Relaxed crystal structures

RePdP2 (P-3m1), relaxed in r2SCAN+rVV10:
{"group": "P-3m1", "cell": {"a": 3.125, "c": 6.86}, "sites": [["Re", "1a", 0, 0, 0], ["Pd", "1b", 0, 0, 0.5], ["P", "2d", "1/3", "2/3", 0.2371]]}

RePdP2 (P21/m), relaxed in r2SCAN+rVV10:
{"group": "P2_1/m", "cell": {"a": 6.288, "b": 3.063, "c": 6.111, "beta": 94.23}, "sites": [["Re", "2e", 0.0047, 0.25, 0.1956], ["Pd", "2e", 0.554, 0.25, 0.301], ["P", "2e", 0.1797, 0.25, 0.5629], ["P", "2e", 0.7248, 0.25, 0.8994]]}

RePdP2 (C2/m), relaxed in r2SCAN+rVV10:
{"group": "C2/m", "cell": {"a": 13.8, "b": 3.064, "c": 6.106, "beta": 101.74}, "sites": [["Re", "4i", 0.2553, 0, 0.1948], ["Pd", "4i", 0.9478, 0, 0.7833], ["P", "4i", 0.3321, 0, 0.5882], ["P", "4i", 0.8788, 0, 0.1432]]}

RePdP2 (Pnnm), relaxed in r2SCAN+rVV10:
{"group": "Pnnm", "cell": {"a": 13.479, "b": 5.68, "c": 3.239}, "sites": [["Re", "4g", 0.2464, 0.1934, 0], ["Pd", "4g", 0.0351, 0.2227, 0], ["P", "4g", 0.1381, 0.846, 0], ["P", "4g", 0.362, 0.8826, 0]]}

RePdP2 (P21/m), relaxed in r2SCAN+rVV10:
{"group": "P2_1/m", "cell": {"a": 6.197, "b": 3.033, "c": 6.647, "beta": 102.88}, "sites": [["Re", "2e", 0.1982, 0.25, 0.011], ["Pd", "2e", 0.221, 0.25, 0.5751], ["P", "2e", 0.5909, 0.25, 0.1662], ["P", "2e", 0.8691, 0.25, 0.7339]]}

RePdP2 (C2/m), relaxed in r2SCAN+rVV10:
{"group": "C2/m", "cell": {"a": 13.4, "b": 3.098, "c": 6.087, "beta": 81.02}, "sites": [["Re", "4i", 0.257, 0, 0.7983], ["Pd", "4i", 0.4836, 0, 0.7209], ["P", "4i", 0.338, 0, 0.4023], ["P", "4i", 0.8794, 0, 0.9154]]}

RePdP2 (P2/m), relaxed in r2SCAN+rVV10:
{"group": "P2/m", "cell": {"a": 15.65, "b": 3.127, "c": 6.099, "beta": 100.04}, "sites": [["Re", "1a", 0, 0, 0], ["Re", "2m", 0.1863, 0, 0.9822], ["Re", "2n", 0.169, 0.5, 0.5855], ["P", "2n", 0.1052, 0.5, 0.1919], ["P", "2m", 0.062, 0, 0.6656], ["P", "2m", 0.2459, 0, 0.3772], ["P", "2n", 0.2902, 0.5, 0.8875], ["Pd", "2n", 0.3541, 0.5, 0.5662], ["Pd", "2m", 0.3697, 0, 1.1429], ["P", "2n", 0.5078, 0.5, 0.8124], ["Pd", "1g", 0.5, 0, 0.5]]}

RePdP2 (Pmc21), relaxed in r2SCAN+rVV10:
{"group": "Pmc2_1", "cell": {"a": 3.24, "b": 6.291, "c": 5.665}, "sites": [["Re", "2a", 0, 0.9387, 0.005], ["Pd", "2b", 0.5, 0.5353, 1.0465], ["P", "2a", 0, 0.2986, 0.1934], ["P", "2b", 0.5, 0.8333, 0.3083]]}

RePdP2 (Pnma), relaxed in r2SCAN+rVV10:
{"group": "Pnma", "cell": {"a": 6.037, "b": 3.099, "c": 13.328}, "sites": [["Re", "4c", 0.1933, 0.25, 0.0058], ["P", "4c", 0.5548, 0.25, 0.0824], ["P", "4c", 0.0812, 0.75, 0.1302], ["Pd", "4c", 0.6949, 0.75, 0.202]]}

RePdP2 (P2/m), relaxed in r2SCAN+rVV10:
{"group": "P2/m", "cell": {"a": 13.189, "b": 3.066, "c": 6.1, "beta": 102.5}, "sites": [["Pd", "1a", 0, 0, 0], ["Re", "2m", 0.2219, 0, -0.0009], ["Re", "2n", 0.2025, 0.5, 0.6014], ["P", "2n", 0.134, 0.5, 0.2052], ["P", "2m", 0.0746, 0, 0.6566], ["P", "2m", 0.2999, 0, 0.3956], ["P", "2n", 0.3499, 0.5, 0.9255], ["Pd", "2n", 0.4195, 0.5, 0.59], ["Pd", "1d", 0.5, 0, 0]]}

RePdP2 (Pmn21), relaxed in r2SCAN+rVV10:
{"group": "Pmn2_1", "cell": {"a": 3.207, "b": 5.778, "c": 6.236}, "sites": [["Re", "2a", 0, 0.7296, 0.21], ["Pd", "2a", 0, 0.2468, 0.3082], ["P", "2a", 0, 0.9725, 0.5914], ["P", "2a", 0, 0.4414, 0.9469]]}

ReRhP2 (C2/m), relaxed in r2SCAN+rVV10:
{"group": "C2/m", "cell": {"a": 13.623, "b": 3.005, "c": 5.903, "beta": 96.42}, "sites": [["Re", "4i", 0.2578, 0, 0.1955], ["Rh", "4i", 0.9513, 0, 0.759], ["P", "4i", 0.3401, 0, 0.5782], ["P", "4i", 0.8819, 0, 0.1152]]}

ReRhP2 (P21/m), relaxed in r2SCAN+rVV10:
{"group": "P2_1/m", "cell": {"a": 5.621, "b": 3.215, "c": 6.089, "beta": 90.91}, "sites": [["Re", "2e", 0.0041, 0.25, 0.199], ["Rh", "2e", 0.5014, 0.25, 0.2908], ["P", "2e", 0.1915, 0.25, 0.5638], ["P", "2e", 0.6984, 0.25, 0.9254]]}

RePdP2 (P21/c), relaxed in r2SCAN+rVV10:
{"group": "P2_1/c", "cell": {"a": 9.418, "b": 4.37, "c": 5.708, "beta": 94.14}, "sites": [["Re", "4e", 0.1437, 0.136, 0.067], ["Pd", "4e", 0.4166, 0.6076, 0.6858], ["P", "4e", 0.0955, 0.6386, 0.9084], ["P", "4e", 0.3257, 0.0872, 0.7805]]}
